Relaxed structures from a DFT study of these cases:
- C in place of one Mo atom in the top plane of the Mo(100) surface
- C in place of one Mo atom 1.4 Å below the Mo(100) surface
- C in place of one Mo atom 3.0 Å below the Mo(100) surface
- C in place of one Mo atom 4.6 Å below the Mo(100) surface

They can include metastable forms, forms that only their symmetry keeps from distorting, and reference structures, such as a clean host or a free molecule. Many lattices were held, and may come from another functional. Learned potentials proposed many of the starting structures, and made any amorphous part.

A slab (1 C and 55 Mo atoms), relaxed in rev-vdW-DF2 with the first 16 atoms held:
56
Lattice="8.9059 0 0 0 8.9059 0 0 0 22.9" pbc="T T F"
Mo 2.227 0 5.5
Mo 6.679 0 5.5
Mo 0 2.227 5.5
Mo 4.453 2.227 5.5
Mo 2.227 4.453 5.5
Mo 6.679 4.453 5.5
Mo 0 6.679 5.5
Mo 4.453 6.679 5.5
Mo 0 0 7.074
Mo 4.453 0 7.074
Mo 2.227 2.227 7.074
Mo 6.679 2.227 7.074
Mo 0 4.453 7.074
Mo 4.453 4.453 7.074
Mo 2.227 6.679 7.074
Mo 6.679 6.679 7.074
Mo 2.224 0.002 8.617
Mo 6.683 0.003 8.623
Mo 0 2.226 8.634
Mo 4.454 2.226 8.625
Mo 2.224 4.449 8.625
Mo 6.682 4.45 8.631
Mo 0 6.678 8.623
Mo 4.452 6.681 8.607
Mo 4.455 0.018 10.223
Mo 8.905 0 10.22
Mo 2.227 2.228 10.219
Mo 6.677 2.228 10.21
Mo 4.452 4.435 10.218
Mo 8.904 4.456 10.21
Mo 2.209 6.676 10.222
Mo 6.697 6.68 10.218
Mo 4.447 6.685 11.62
Mo 2.254 8.877 11.749
Mo 4.446 2.214 11.777
Mo 8.904 2.228 11.785
Mo 2.246 4.466 11.781
Mo 6.665 4.467 11.794
Mo 0.012 6.688 11.774
Mo 6.666 8.886 11.776
Mo 6.627 2.203 13.336
Mo 0.019 4.512 13.336
Mo 2.252 2.183 13.369
Mo 4.431 4.551 13.429
Mo 6.587 6.703 13.428
Mo 0.038 8.879 13.373
Mo 2.307 6.703 13.457
Mo 4.435 8.824 13.46
C 4.452 6.682 13.8
Mo 2.183 0.044 14.764
Mo 6.954 0.127 14.827
Mo 4.46 2.44 14.804
Mo 8.755 2.405 14.808
Mo 2.103 4.161 14.833
Mo 8.71 6.669 14.799
Mo 6.885 4.224 14.861

A slab (1 C and 55 Mo atoms), relaxed in rev-vdW-DF2 with the first 16 atoms held:
56
Lattice="8.9059 0 0 0 8.9059 0 0 0 22.9" pbc="T T F"
Mo 2.227 0 5.5
Mo 6.679 0 5.5
Mo 0 2.227 5.5
Mo 4.453 2.227 5.5
Mo 2.227 4.453 5.5
Mo 6.679 4.453 5.5
Mo 0 6.679 5.5
Mo 4.453 6.679 5.5
Mo 0 0 7.074
Mo 4.453 0 7.074
Mo 2.227 2.227 7.074
Mo 6.679 2.227 7.074
Mo 0 4.453 7.074
Mo 4.453 4.453 7.074
Mo 2.227 6.679 7.074
Mo 6.679 6.679 7.074
Mo 2.226 0.002 8.621
Mo 6.679 0.002 8.621
Mo 0 2.226 8.613
Mo 4.453 2.228 8.639
Mo 2.225 4.451 8.62
Mo 6.681 4.451 8.62
Mo 0 6.678 8.634
Mo 4.453 6.679 8.633
Mo 4.453 -0.001 10.193
Mo 2.224 2.225 10.22
Mo 6.682 2.225 10.22
Mo 0 4.456 10.219
Mo 4.453 4.451 10.201
Mo 2.233 6.676 10.209
Mo 6.673 6.676 10.209
Mo 0 8.899 10.216
Mo 0 2.237 11.752
Mo 4.453 2.239 11.801
Mo 2.228 4.46 11.762
Mo 6.677 4.46 11.762
Mo 4.453 6.649 11.779
Mo 0 6.672 11.797
Mo 2.203 8.889 11.762
Mo 6.702 8.889 11.762
Mo 4.453 8.854 13.254
Mo 0 0.023 13.391
Mo 2.228 2.226 13.397
Mo 6.677 2.226 13.397
Mo 0 4.446 13.41
Mo 4.453 4.485 13.37
Mo 2.213 6.691 13.387
Mo 6.692 6.691 13.388
Mo 0 2.157 14.746
Mo 2.247 4.464 14.738
Mo 6.658 4.465 14.738
Mo 2.444 0.021 14.84
Mo 6.461 0.02 14.839
Mo 4.453 2.3 14.838
Mo 0.001 6.803 14.772
C 4.453 0.337 15.391

A slab (1 C and 55 Mo atoms), relaxed in rev-vdW-DF2 with the first 16 atoms held:
56
Lattice="8.9059 0 0 0 8.9059 0 0 0 22.9" pbc="T T F"
Mo 2.227 0 5.5
Mo 6.679 0 5.5
Mo 0 2.227 5.5
Mo 4.453 2.227 5.5
Mo 2.227 4.453 5.5
Mo 6.679 4.453 5.5
Mo 0 6.679 5.5
Mo 4.453 6.679 5.5
Mo 0 0 7.074
Mo 4.453 0 7.074
Mo 2.227 2.227 7.074
Mo 6.679 2.227 7.074
Mo 0 4.453 7.074
Mo 4.453 4.453 7.074
Mo 2.227 6.679 7.074
Mo 6.679 6.679 7.074
Mo 2.226 0.002 8.621
Mo 6.679 0.002 8.623
Mo 0.002 2.226 8.621
Mo 4.451 2.226 8.621
Mo 2.226 4.451 8.621
Mo 6.679 4.451 8.623
Mo 0.002 6.679 8.623
Mo 4.451 6.679 8.623
Mo 0.002 0.002 10.207
Mo 4.451 0.002 10.207
Mo 2.226 2.227 10.22
Mo 6.679 2.227 10.22
Mo 0.002 4.451 10.207
Mo 4.451 4.451 10.207
Mo 2.227 6.679 10.22
Mo 6.679 6.68 10.215
Mo 4.466 6.68 11.75
Mo 8.893 6.679 11.75
Mo 6.679 8.893 11.749
Mo 2.226 0.012 11.775
Mo 0.012 2.227 11.775
Mo 4.441 2.227 11.775
Mo 2.227 4.441 11.775
Mo 6.679 4.466 11.75
Mo 6.679 2.225 13.355
Mo 4.465 4.465 13.353
Mo 8.894 4.465 13.354
Mo 2.226 6.679 13.354
Mo 6.679 6.681 13.41
Mo 4.464 8.894 13.353
Mo 8.895 8.895 13.353
Mo 6.679 0.111 14.738
Mo 2.225 0.212 14.691
Mo 0.211 2.229 14.691
Mo 4.241 2.229 14.691
Mo 2.226 4.242 14.691
Mo 6.68 4.325 14.741
Mo 0.125 6.682 14.74
Mo 4.329 6.682 14.74
C 2.226 2.227 15.109

A slab (1 C and 55 Mo atoms), relaxed in rev-vdW-DF2 with the first 16 atoms held:
56
Lattice="8.9059 0 0 0 8.9059 0 0 0 22.9" pbc="T T F"
Mo 2.227 0 5.5
Mo 6.679 0 5.5
Mo 0 2.227 5.5
Mo 4.453 2.227 5.5
Mo 2.227 4.453 5.5
Mo 6.679 4.453 5.5
Mo 0 6.679 5.5
Mo 4.453 6.679 5.5
Mo 0 0 7.074
Mo 4.453 0 7.074
Mo 2.227 2.227 7.074
Mo 6.679 2.227 7.074
Mo 0 4.453 7.074
Mo 4.453 4.453 7.074
Mo 2.227 6.679 7.074
Mo 6.679 6.679 7.074
Mo 6.681 -0.001 8.632
Mo 4.478 2.227 8.629
Mo 8.879 2.227 8.636
Mo 2.224 4.481 8.62
Mo 6.681 4.454 8.631
Mo 4.455 6.679 8.648
Mo 8.902 6.679 8.627
Mo 2.224 8.878 8.621
Mo 2.228 2.227 10.004
Mo -0.001 0.005 10.235
Mo 4.448 0.012 10.223
Mo 6.672 2.227 10.238
Mo -0.001 4.448 10.235
Mo 4.449 4.441 10.224
Mo 2.225 6.679 10.23
Mo 6.675 6.679 10.215
Mo 6.669 0.024 11.783
Mo 2.232 0.071 11.835
Mo 2.232 4.382 11.834
Mo 6.67 4.429 11.783
Mo 0.008 6.68 11.763
Mo 4.442 6.679 11.805
Mo 0.056 2.226 11.859
Mo 4.389 2.226 11.861
C 2.212 2.227 12.041
Mo 6.647 2.226 13.407
Mo 4.454 4.464 13.441
Mo 2.213 6.679 13.357
Mo 6.691 6.679 13.376
Mo 4.455 8.895 13.441
Mo 0.006 0.009 13.459
Mo 0.006 4.443 13.459
Mo 2.25 2.226 14.024
Mo 6.705 4.482 14.77
Mo 4.455 6.679 14.809
Mo 8.86 6.678 14.763
Mo 6.707 8.874 14.769
Mo 8.736 2.227 14.867
Mo 2.289 4.676 14.88
Mo 2.289 8.682 14.879

A slab (1 C and 55 Mo atoms), relaxed in rev-vdW-DF2 with the first 16 atoms held:
56
Lattice="8.9059 0 0 0 8.9059 0 0 0 22.9" pbc="T T F"
Mo 2.227 0 5.5
Mo 6.679 0 5.5
Mo 0 2.227 5.5
Mo 4.453 2.227 5.5
Mo 2.227 4.453 5.5
Mo 6.679 4.453 5.5
Mo 0 6.679 5.5
Mo 4.453 6.679 5.5
Mo 0 0 7.074
Mo 4.453 0 7.074
Mo 2.227 2.227 7.074
Mo 6.679 2.227 7.074
Mo 0 4.453 7.074
Mo 4.453 4.453 7.074
Mo 2.227 6.679 7.074
Mo 6.679 6.679 7.074
Mo 6.681 4.453 8.43
Mo 2.227 0 8.641
Mo 6.684 0 8.649
Mo 4.456 2.229 8.634
Mo 8.9 2.232 8.634
Mo 4.456 6.677 8.634
Mo 8.9 6.674 8.634
Mo 2.226 4.453 8.653
Mo 4.468 0 10.212
Mo 8.894 0 10.214
Mo 2.226 2.244 10.217
Mo 2.226 6.662 10.216
Mo 6.677 2.323 10.265
Mo 4.546 4.453 10.261
Mo 8.804 4.453 10.272
Mo 6.677 6.583 10.265
C 6.673 4.453 10.568
Mo 2.23 0 11.79
Mo 6.693 0 11.782
Mo 0.007 2.223 11.798
Mo 4.445 2.206 11.804
Mo 2.242 4.453 11.794
Mo 0.007 6.682 11.798
Mo 4.445 6.7 11.804
Mo 0.015 0.001 13.392
Mo 4.488 0 13.381
Mo 2.215 2.233 13.386
Mo 6.677 2.238 13.375
Mo 0.018 4.453 13.382
Mo 4.519 4.453 13.352
Mo 2.215 6.674 13.386
Mo 6.678 6.669 13.375
Mo 6.838 4.454 14.748
Mo 2.442 0.001 14.819
Mo 6.814 0.002 14.785
Mo 4.263 2.201 14.809
Mo 8.766 2.233 14.771
Mo 2.517 4.454 14.811
Mo 4.264 6.703 14.809
Mo 8.766 6.672 14.77

A slab (1 C and 55 Mo atoms), relaxed in rev-vdW-DF2 with the first 16 atoms held:
56
Lattice="8.9059 0 0 0 8.9059 0 0 0 22.9" pbc="T T F"
Mo 2.227 0 5.5
Mo 6.679 0 5.5
Mo 0 2.227 5.5
Mo 4.453 2.227 5.5
Mo 2.227 4.453 5.5
Mo 6.679 4.453 5.5
Mo 0 6.679 5.5
Mo 4.453 6.679 5.5
Mo 0 0 7.074
Mo 4.453 0 7.074
Mo 2.227 2.227 7.074
Mo 6.679 2.227 7.074
Mo 0 4.453 7.074
Mo 4.453 4.453 7.074
Mo 2.227 6.679 7.074
Mo 6.679 6.679 7.074
Mo 2.207 0 8.627
Mo 6.698 0 8.62
Mo -0.001 2.208 8.622
Mo 4.453 2.227 8.617
Mo 2.229 4.453 8.618
Mo 6.679 4.453 8.614
Mo 4.453 6.678 8.617
Mo 8.905 6.698 8.622
Mo 4.453 0 10.181
Mo 2.221 2.218 10.183
Mo 6.687 2.222 10.19
Mo 0.002 4.453 10.184
Mo 4.454 4.453 10.192
Mo 2.221 6.688 10.183
Mo 6.687 6.684 10.19
C 0.003 0 11.649
Mo 2.096 0 11.733
Mo 6.817 0 11.721
Mo 8.902 2.094 11.722
Mo 4.462 2.213 11.743
Mo 2.215 4.453 11.745
Mo 6.702 4.453 11.734
Mo 4.462 6.693 11.743
Mo 8.902 6.812 11.722
Mo 4.478 0 13.264
Mo 0.001 4.454 13.279
Mo 4.479 4.453 13.346
Mo 2.195 2.215 13.362
Mo 6.7 2.207 13.392
Mo 2.194 6.69 13.363
Mo 6.7 6.698 13.393
Mo 8.895 0.001 13.808
Mo 6.71 4.447 14.739
Mo 4.292 2.223 14.768
Mo 8.892 2.425 14.802
Mo 2.383 4.443 14.768
Mo 8.891 6.489 14.801
Mo 4.29 6.688 14.767
Mo 2.52 8.904 14.813
Mo 6.532 8.905 14.801

A slab (1 C and 55 Mo atoms), relaxed in rev-vdW-DF2 with the first 16 atoms held:
56
Lattice="8.9059 0 0 0 8.9059 0 0 0 22.9" pbc="T T F"
Mo 2.227 0 5.5
Mo 6.679 0 5.5
Mo 0 2.227 5.5
Mo 4.453 2.227 5.5
Mo 2.227 4.453 5.5
Mo 6.679 4.453 5.5
Mo 0 6.679 5.5
Mo 4.453 6.679 5.5
Mo 0 0 7.074
Mo 4.453 0 7.074
Mo 2.227 2.227 7.074
Mo 6.679 2.227 7.074
Mo 0 4.453 7.074
Mo 4.453 4.453 7.074
Mo 2.227 6.679 7.074
Mo 6.679 6.679 7.074
Mo 6.692 0 8.62
Mo 4.479 2.232 8.599
Mo 2.235 4.481 8.598
Mo 6.7 4.453 8.619
Mo 4.453 6.7 8.617
Mo 8.904 6.69 8.619
Mo 2.137 0.032 8.701
Mo 0.03 2.137 8.7
Mo 4.453 0.011 10.201
C 0.902 0.9 10.191
Mo 6.658 2.215 10.2
Mo 2.42 2.421 10.199
Mo 0.008 4.45 10.2
Mo 4.5 4.502 10.207
Mo 2.214 6.661 10.197
Mo 6.714 6.715 10.198
Mo 2.134 0.032 11.67
Mo 0.021 2.118 11.668
Mo 8.9 6.687 11.749
Mo 6.699 0 11.756
Mo 4.485 2.236 11.787
Mo 2.245 4.495 11.777
Mo 6.707 4.453 11.76
Mo 4.455 6.703 11.76
Mo 4.474 0.008 13.334
Mo 2.198 2.224 13.331
Mo 0.027 4.452 13.328
Mo 2.198 6.695 13.34
Mo 6.673 2.219 13.352
Mo 4.483 4.46 13.365
Mo 6.661 6.683 13.358
Mo 8.902 8.885 13.351
Mo 4.209 2.233 14.793
Mo 8.718 2.238 14.757
Mo 2.453 4.456 14.789
Mo 6.922 4.453 14.788
Mo 4.232 6.713 14.783
Mo 8.702 6.677 14.792
Mo 2.424 8.9 14.759
Mo 6.89 8.895 14.793
